Relaxed surfaces of CoFe4SiB2 (I4/mcm)

Miller indices refer to the conventional cell with roughly a = 5.5 Å, c = 10.2 Å. A slab's termination, or an adsorbate's site, needn't be the most stable one. Unless it was free, the lattice is the bulk crystal's, which may come from another functional.

A (105) slab (24 B, 12 Co, 48 Fe and 12 Si atoms, net moment 128.8 μB), relaxed in r2SCAN with the first 37 atoms held:
96
Lattice="5.5225 0 0 -2.7613 14.7133 0 0 0 26.67" pbc="T T F"
Fe -0.917 8.235 11.208
B -0.667 12.421 11.179
Si 0 4.395 11.426
Fe 4.605 0.555 11.643
B 2.094 11.083 11.673
Fe 0.917 6.514 11.843
Co 0 10.457 11.903
Fe -0.917 14.399 11.964
B 3.429 9.83 12.134
Fe 3.678 5.644 12.163
Si 2.761 1.804 12.38
B 0.667 8.492 12.627
Fe 0.917 12.678 12.598
Fe 1.844 3.923 12.797
Co 2.761 7.866 12.858
Fe -1.844 11.808 12.918
Fe 4.605 3.053 13.117
B -0.667 7.239 13.088
Si 2.761 13.927 13.335
B 2.094 5.901 13.582
Fe 1.844 10.087 13.552
Fe 0.917 1.332 13.752
Co 0 5.275 13.812
Fe -0.917 9.217 13.873
B 3.429 4.648 14.043
Fe 3.678 0.462 14.072
Si 0 11.336 14.289
B 0.667 3.31 14.536
Fe 0.917 7.496 14.507
Fe -0.917 13.454 14.706
Co 2.761 2.683 14.767
Fe 3.678 6.626 14.827
B 4.855 2.057 14.997
Fe 1.844 12.585 15.027
Si 2.761 8.745 15.244
B 2.094 0.719 15.491
Fe 1.844 4.905 15.462
Fe 4.567 4.613 7.202
Fe 1.727 3.923 7.461
Si 2.754 0.063 7.582
B -0.748 6.585 7.861
B 0.701 5.659 8.003
Fe 3.74 2.129 8.098
Co 2.769 6.056 8.207
Fe 0.945 1.377 8.373
Si 2.742 12.118 8.564
B 3.348 4.086 8.793
Fe 3.878 8.235 8.817
Co -0.006 3.511 9.039
Fe 1.753 14.206 9.023
Fe 0.743 7.438 9.151
B 2.112 2.833 9.263
Fe -0.962 13.448 9.302
Si 0.09 9.698 9.365
B 4.842 1.486 9.73
Fe -0.916 5.703 9.784
Co 2.749 0.919 9.991
Fe 0.97 11.699 10.014
B 0.641 0.281 10.144
Fe 1.841 4.844 10.079
Fe -1.767 10.862 10.264
Si 2.707 7.007 10.419
Fe 3.661 3.158 10.697
B 0.645 13.65 10.691
Fe 1.829 9.112 10.884
Fe 0.877 2.251 11.036
Co 2.774 13.061 10.96
Fe -1.862 10.878 15.648
Co 0.006 0.076 15.719
Fe 4.585 4.025 15.786
Fe 0.905 10.001 15.979
B 0.647 14.21 15.97
Si -0.053 6.128 16.248
Fe 0.982 2.275 16.4
B -2.125 12.858 16.492
Fe 3.744 1.446 16.648
Fe -0.922 8.286 16.589
Co -0.007 12.241 16.723
Fe 1.846 7.432 16.88
B 2.097 11.634 16.931
Si 2.85 3.42 17.319
Fe -0.966 14.39 17.339
B -0.663 10.275 17.404
Fe 3.501 5.691 17.511
Fe 1.779 13.614 17.631
Co 2.763 9.644 17.656
Fe 1.116 4.894 17.847
B 0.595 9.05 17.871
Si -0.042 1.02 18.119
Fe -1.795 11.776 18.28
Co 0.011 7.078 18.46
Fe 0.965 11.009 18.564
B 3.462 7.469 18.673
B 2.012 6.545 18.805
Fe -1.013 9.197 19.216
Fe 1.804 8.52 19.467
